Relaxed point defects in Ca11Te9Br4 (C2/m)

Each is one defect in a periodic cell, named by the atoms that it adds and removes. Nearby atoms may have rearranged, and its site needn't be the most stable one. Unless it was free, the lattice is the bulk crystal's, which may come from another functional.

One Br vacancy (Br11Ca33Te27, charge -1), relaxed in r2SCAN+rVV10:
71
Lattice="2.1578 0 -10.6551 0 13.3359 0 16.8348 6.668 0.1893" pbc="T T T"
Te 2.157 -0.001 -10.645
Te 6.059 2.22 -9.896
Te 6.054 6.664 -9.914
Te 6.069 11.115 -9.896
Ca 16.037 6.67 -9.289
Ca 16.054 11.114 -9.285
Ca 16.052 15.563 -9.283
Ca 3.14 2.232 -8.664
Ca 3.142 6.664 -8.661
Ca 3.145 11.102 -8.666
Br 9.8 13.337 -8.654
Br 9.788 4.457 -8.637
Br 9.79 8.872 -8.636
Ca 6.921 4.451 -7.879
Ca 6.921 8.88 -7.882
Ca 6.939 13.339 -7.875
Br 13.383 6.668 -7.77
Br 13.4 11.124 -7.79
Br 13.402 15.544 -7.787
Te 17.018 8.896 -7.223
Te 17.016 13.334 -7.218
Te 17.021 17.782 -7.222
Ca 10.531 6.667 -6.874
Ca 10.545 11.104 -6.918
Ca 10.545 15.566 -6.917
Te 3.97 4.446 -6.578
Te 3.965 8.884 -6.581
Te 3.972 13.334 -6.591
Ca 14.199 8.889 -5.921
Ca 14.199 13.332 -5.91
Ca 14.199 17.777 -5.921
Te 7.647 6.664 -5.747
Te 7.688 11.077 -5.677
Te 7.688 15.592 -5.67
Ca 17.896 6.67 -5.14
Ca 17.912 11.116 -5.139
Ca 17.911 15.557 -5.139
Te 11.346 4.408 -4.797
Te 11.347 8.929 -4.792
Te 11.325 13.334 -4.772
Ca 4.807 2.228 -4.558
Ca 4.805 11.107 -4.56
Ca 4.819 6.667 -4.538
Te 14.988 6.664 -3.875
Te 15.026 11.113 -3.878
Te 15.026 15.555 -3.878
Ca 8.446 13.334 -3.556
Ca 8.501 4.566 -3.487
Ca 8.494 8.764 -3.493
Te 1.974 2.219 -3.264
Te 1.98 6.669 -3.259
Te 1.971 11.118 -3.264
Br 5.603 4.43 -2.684
Br 5.596 8.903 -2.686
Br 5.592 13.331 -2.696
Ca 11.959 6.668 -2.601
Ca 12.077 11.112 -2.587
Ca 12.078 15.56 -2.588
Ca 15.849 8.881 -1.806
Br 9.215 11.107 -1.834
Ca 15.859 13.334 -1.804
Br 9.214 15.557 -1.83
Ca 15.845 17.785 -1.802
Ca 2.94 4.444 -1.193
Ca 2.939 8.89 -1.188
Ca 2.933 13.335 -1.184
Te 12.922 8.894 -0.578
Te 12.935 13.338 -0.573
Te 12.919 17.778 -0.577
Te 0.001 4.445 -0.005
Te 0 8.888 0

One Te vacancy (Br12Ca33Te26, charge +2), relaxed in r2SCAN+rVV10:
71
Lattice="2.1578 0 -10.6551 0 13.3359 0 16.8348 6.668 0.1893" pbc="T T T"
Te 6.104 2.316 -9.907
Te 6.107 11.026 -9.909
Ca 16.055 6.668 -9.299
Ca 16.012 11.113 -9.307
Ca 16.013 15.558 -9.308
Ca 3.14 2.225 -8.684
Br 9.723 4.444 -8.654
Br 9.72 8.89 -8.653
Ca 3.14 11.114 -8.684
Br 9.779 13.335 -8.659
Ca 2.836 6.667 -8.549
Ca 6.947 13.339 -7.904
Br 13.406 6.667 -7.791
Br 13.39 11.121 -7.773
Br 13.391 15.547 -7.773
Ca 7.007 4.25 -7.668
Ca 7.004 9.089 -7.668
Te 17.028 8.924 -7.264
Te 17.025 17.753 -7.262
Te 16.924 13.339 -7.175
Ca 10.581 6.666 -6.936
Ca 10.574 11.128 -6.923
Ca 10.577 15.54 -6.923
Te 4.021 4.479 -6.644
Te 4.018 8.859 -6.644
Te 4.006 13.337 -6.637
Ca 14.203 8.889 -5.936
Ca 14.141 13.332 -5.88
Ca 14.201 17.778 -5.935
Te 7.668 6.668 -5.752
Te 7.709 11.197 -5.596
Te 7.713 15.477 -5.598
Ca 17.878 6.671 -5.262
Ca 17.898 11.104 -5.154
Ca 17.897 15.57 -5.154
Te 11.319 4.443 -4.791
Te 11.32 8.891 -4.791
Te 11.297 13.335 -4.739
Ca 4.8 2.196 -4.575
Ca 4.814 6.671 -4.565
Ca 4.799 11.144 -4.574
Te 15.024 6.668 -3.908
Te 15.031 11.104 -3.881
Te 15.031 15.561 -3.882
Ca 8.488 4.437 -3.506
Ca 8.488 8.896 -3.505
Te 1.959 2.148 -3.336
Te 1.956 11.188 -3.337
Ca 8.495 13.334 -3.345
Te 2.035 6.666 -3.189
Br 5.575 4.451 -2.69
Br 5.574 8.888 -2.686
Br 5.581 13.339 -2.682
Ca 12.081 6.665 -2.598
Ca 12.082 11.097 -2.577
Ca 12.082 15.57 -2.576
Br 9.196 6.666 -1.813
Ca 15.835 8.873 -1.82
Ca 15.835 13.334 -1.825
Ca 15.833 17.796 -1.821
Br 9.234 11.055 -1.724
Br 9.233 15.615 -1.726
Ca 2.869 4.249 -1.382
Ca 2.867 9.089 -1.381
Ca 2.968 13.338 -1.183
Te 12.94 8.882 -0.578
Te 12.934 13.334 -0.583
Te 12.94 17.788 -0.578
Te 0.07 4.479 -0.011
Te 0.072 8.855 -0.009
Te 0.037 13.334 -0.019

One interstitial Br atom (Br13Ca33Te27, charge +1), loosely relaxed in r2SCAN+rVV10:
73
Lattice="2.1578 0 -10.6551 0 13.3359 0 16.8348 6.668 0.1893" pbc="T T T"
Te 2.209 0.041 -10.634
Te 18.933 15.582 -10.397
Te 6.089 6.759 -9.959
Te 6.127 2.377 -9.762
Te 6.074 11.171 -9.841
Ca 16.067 11.017 -9.36
Ca 15.975 15.525 -9.28
Ca 16.011 6.718 -9.233
Br 9.832 4.521 -8.664
Ca 3.22 6.665 -8.697
Br 9.873 8.921 -8.697
Br 9.828 13.387 -8.678
Ca 3.162 2.261 -8.589
Ca 3.168 11.148 -8.641
Ca 7.032 8.938 -7.938
Ca 6.985 4.59 -7.842
Br 13.399 6.731 -7.756
Br 13.45 11.073 -7.824
Ca 6.977 13.391 -7.849
Br 13.416 15.544 -7.734
Te 17.011 13.16 -7.364
Te 17.006 17.753 -7.294
Te 17.045 8.833 -7.167
Ca 10.65 11.157 -6.997
Ca 10.555 15.611 -6.957
Ca 10.565 6.718 -6.919
Te 4.018 4.497 -6.56
Te 4.104 8.934 -6.592
Te 3.971 13.334 -6.531
Ca 14.256 13.257 -6.007
Ca 14.192 17.849 -5.958
Ca 14.222 8.908 -5.879
Ca 1.219 8.576 -5.761
Te 7.717 6.755 -5.672
Te 7.871 11.164 -5.734
Te 7.718 15.626 -5.697
Ca 1.125 4.387 -5.31
Ca 17.861 19.876 -5.069
Te 11.341 4.46 -4.768
Te 11.338 8.941 -4.789
Te 11.45 13.42 -4.783
Ca 5.123 11.162 -4.655
Ca 4.849 2.249 -4.537
Ca 4.85 6.701 -4.508
Te 15.062 11.147 -3.879
Te 15.011 15.594 -3.885
Te 14.926 6.687 -3.832
Ca 8.563 13.411 -3.56
Ca 8.466 4.496 -3.539
Ca 8.498 8.95 -3.504
Te 2.004 6.649 -3.288
Te 17.385 17.028 -3.348
Te 2.016 2.16 -3.229
Br 3.028 11.543 -2.884
Br 5.633 4.471 -2.679
Br 5.653 8.932 -2.701
Br 5.817 13.497 -2.676
Ca 11.991 6.695 -2.591
Ca 12.107 11.127 -2.611
Ca 11.965 15.607 -2.486
Br 9.17 6.713 -1.792
Ca 15.885 8.898 -1.822
Br 9.271 11.184 -1.817
Ca 15.904 13.326 -1.773
Br 9.17 15.615 -1.775
Ca 15.379 17.947 -1.424
Ca 2.988 4.474 -1.2
Ca 2.861 8.98 -1.227
Ca 3.095 13.58 -0.953
Te 12.943 8.866 -0.614
Te 12.958 13.327 -0.605
Te 12.579 17.82 -0.396
Te 0.045 4.43 -0.004

One interstitial Br atom (Br13Ca33Te27, charge -1), relaxed in r2SCAN+rVV10:
73
Lattice="2.1578 0 -10.6551 0 13.3359 0 16.8348 6.668 0.1893" pbc="T T T"
Te 2.152 4.445 -10.632
Te 2.154 8.906 -10.616
Te 2.156 13.32 -10.619
Te 5.99 2.209 -9.86
Te 5.991 6.683 -9.86
Te 6.065 11.114 -9.858
Ca 16.025 6.709 -9.254
Ca 16.041 11.111 -9.253
Ca 16.025 15.517 -9.252
Br 9.163 4.444 -8.844
Br 9.782 8.89 -8.66
Br 9.782 13.336 -8.658
Ca 3.109 2.224 -8.626
Ca 3.11 6.669 -8.624
Ca 3.131 11.115 -8.621
Br 12.337 4.445 -8.492
Ca 6.934 8.873 -7.862
Ca 6.933 13.354 -7.862
Ca 6.66 4.447 -7.763
Br 13.56 7.304 -7.772
Br 13.564 14.929 -7.763
Br 13.442 11.113 -7.681
Ca 10.64 6.481 -7.189
Te 17.065 8.925 -7.163
Te 17.064 13.302 -7.164
Ca 10.637 15.745 -7.19
Te 16.985 17.783 -7.218
Ca 10.576 11.111 -6.906
Te 3.979 8.896 -6.55
Te 3.979 13.336 -6.552
Te 3.89 4.445 -6.492
Ca 14.06 17.778 -6.151
Te 7.702 6.665 -5.685
Ca 14.274 9.011 -5.735
Te 7.68 11.112 -5.685
Ca 14.274 13.212 -5.735
Te 7.702 15.56 -5.685
Ca 1.066 4.445 -5.248
Ca 17.895 15.567 -5.127
Ca 17.896 19.995 -5.126
Te 11.322 8.859 -4.783
Te 11.322 13.365 -4.784
Te 11.29 4.443 -4.744
Ca 4.822 2.212 -4.51
Ca 4.821 6.683 -4.509
Ca 4.808 11.116 -4.522
Te 15.01 6.623 -3.897
Te 15.009 15.599 -3.897
Te 15.07 11.113 -3.705
Ca 8.481 8.875 -3.551
Ca 8.481 13.35 -3.551
Ca 8.455 4.446 -3.533
Te 1.991 2.2 -3.212
Te 1.988 6.688 -3.212
Te 1.987 11.111 -3.229
Br 5.6 4.446 -2.654
Br 5.616 8.901 -2.661
Br 5.617 13.327 -2.662
Ca 12.082 6.658 -2.579
Ca 12.044 11.112 -2.588
Ca 12.081 15.563 -2.578
Br 9.207 6.669 -1.789
Ca 15.867 8.832 -1.763
Br 9.19 11.112 -1.808
Ca 15.866 13.393 -1.762
Br 9.206 15.556 -1.789
Ca 15.851 17.779 -1.804
Ca 2.936 8.903 -1.15
Ca 2.937 13.324 -1.151
Ca 2.929 4.445 -1.15
Te 12.948 8.905 -0.588
Te 12.949 13.318 -0.585
Te 12.972 17.78 -0.567

One interstitial Te atom (Br12Ca33Te28, charge -2), loosely relaxed in r2SCAN+rVV10:
73
Lattice="2.1578 0 -10.6551 0 13.3359 0 16.8348 6.668 0.1893" pbc="T T T"
Te 2.148 4.44 -10.6
Te 18.937 15.593 -10.375
Te 18.938 19.964 -10.371
Te 5.991 2.213 -9.854
Te 5.988 6.675 -9.854
Te 6.06 11.114 -9.858
Ca 15.534 6.49 -9.203
Ca 16.01 11.111 -9.224
Ca 15.558 15.733 -9.214
Br 9.311 4.455 -8.854
Te 12.893 4.464 -8.742
Br 9.747 8.91 -8.658
Br 9.759 13.325 -8.655
Ca 3.081 2.203 -8.614
Ca 3.079 6.686 -8.614
Ca 3.117 11.112 -8.61
Ca 6.938 8.87 -7.855
Ca 6.942 13.356 -7.855
Ca 6.748 4.445 -7.779
Br 13.304 7.743 -7.84
Br 13.339 14.553 -7.777
Br 13.481 11.134 -7.592
Ca 10.788 6.459 -7.276
Ca 10.781 15.787 -7.284
Te 17.02 8.884 -7.183
Te 17.021 13.334 -7.179
Te 17.012 17.776 -7.188
Ca 10.603 11.113 -6.909
Te 3.916 4.447 -6.512
Te 4 8.893 -6.545
Te 4.001 13.335 -6.546
Ca 14.152 17.747 -5.948
Te 7.727 6.668 -5.695
Ca 14.284 9.042 -5.666
Te 7.698 11.112 -5.689
Te 7.728 15.559 -5.697
Ca 14.292 13.175 -5.644
Ca 1.081 8.874 -5.341
Ca 17.912 6.677 -5.153
Ca 17.896 11.108 -5.101
Te 11.29 4.444 -4.795
Te 11.304 8.91 -4.742
Te 11.306 13.312 -4.737
Ca 4.839 2.217 -4.517
Ca 4.838 6.679 -4.516
Ca 4.847 11.116 -4.526
Te 15.058 6.655 -3.892
Te 15.066 15.556 -3.873
Ca 8.477 4.445 -3.562
Te 15.107 11.101 -3.609
Ca 8.472 8.873 -3.549
Ca 8.473 13.35 -3.549
Te 2.046 11.11 -3.263
Te 1.999 2.207 -3.219
Te 1.999 6.673 -3.217
Br 5.612 4.446 -2.656
Ca 12.077 6.692 -2.652
Br 5.611 8.894 -2.652
Br 5.612 13.335 -2.652
Ca 12.075 15.532 -2.649
Ca 12.016 11.11 -2.531
Br 9.207 6.662 -1.81
Br 9.137 11.111 -1.783
Br 9.205 15.562 -1.81
Ca 16.001 17.781 -1.831
Ca 15.866 8.794 -1.687
Ca 15.867 13.414 -1.684
Ca 2.917 4.442 -1.151
Ca 2.883 8.895 -1.129
Ca 2.883 13.328 -1.129
Te 13.138 17.78 -0.873
Te 12.93 8.875 -0.563
Te 12.925 13.348 -0.559

One interstitial Ca atom (Br12Ca34Te27, charge +2), loosely relaxed in r2SCAN+rVV10:
73
Lattice="2.1578 0 -10.6551 0 13.3359 0 16.8348 6.668 0.1893" pbc="T T T"
Te 2.178 8.891 -10.651
Te 2.153 0.01 -10.626
Te 2.156 4.438 -10.626
Te 6.095 6.644 -9.903
Te 6.091 11.141 -9.904
Te 5.977 2.222 -9.848
Ca 16.035 6.667 -9.276
Ca 16.036 11.117 -9.276
Ca 16.063 15.56 -9.278
Br 9.703 4.249 -8.878
Br 9.701 13.527 -8.876
Ca 3.142 6.673 -8.657
Br 9.797 8.893 -8.689
Ca 3.141 11.113 -8.657
Ca 3.026 2.226 -8.586
Ca 6.926 8.895 -7.926
Ca 6.843 4.484 -7.818
Br 13.377 6.658 -7.774
Br 13.377 11.128 -7.775
Ca 6.841 13.3 -7.817
Br 13.383 15.56 -7.781
Te 16.987 8.894 -7.196
Te 17.037 13.334 -7.222
Te 17.038 17.787 -7.221
Ca 10.58 6.732 -6.921
Ca 10.579 11.055 -6.921
Ca 10.58 15.556 -6.878
Te 4.007 8.894 -6.595
Te 3.985 4.45 -6.537
Te 3.984 13.339 -6.537
Ca 14.205 8.891 -5.903
Ca 14.238 13.338 -5.925
Ca 14.238 17.781 -5.926
Te 7.691 6.679 -5.713
Te 7.69 11.105 -5.711
Te 7.681 15.559 -5.69
Ca 1.098 8.891 -5.348
Ca 17.895 6.671 -5.127
Ca 17.895 11.115 -5.127
Te 11.335 4.448 -4.817
Te 11.326 8.893 -4.776
Te 11.337 13.335 -4.815
Ca 4.802 6.723 -4.556
Ca 4.801 11.064 -4.554
Ca 4.79 2.227 -4.533
Te 15.014 6.664 -3.869
Te 15.013 11.117 -3.869
Te 15.067 15.56 -3.893
Ca 8.503 4.503 -3.631
Ca 8.504 13.283 -3.63
Ca 8.483 8.893 -3.512
Te 2.007 6.672 -3.255
Te 2.007 11.108 -3.255
Te 1.994 2.224 -3.226
Br 5.641 8.892 -2.683
Ca 12.085 6.672 -2.564
Ca 12.086 11.109 -2.564
Ca 12.232 15.56 -2.623
Br 5.74 4.265 -2.468
Br 5.74 13.518 -2.47
Br 9.2 6.637 -1.814
Ca 15.839 8.891 -1.794
Br 9.2 11.148 -1.813
Ca 15.86 13.335 -1.795
Br 9.19 15.562 -1.78
Ca 15.86 17.781 -1.794
Ca 2.859 4.488 -1.198
Ca 2.949 8.891 -1.178
Ca 2.855 13.297 -1.197
Te 12.911 8.892 -0.559
Te 12.912 13.346 -0.575
Te 12.912 17.773 -0.575
Ca 6.735 15.555 -0.252
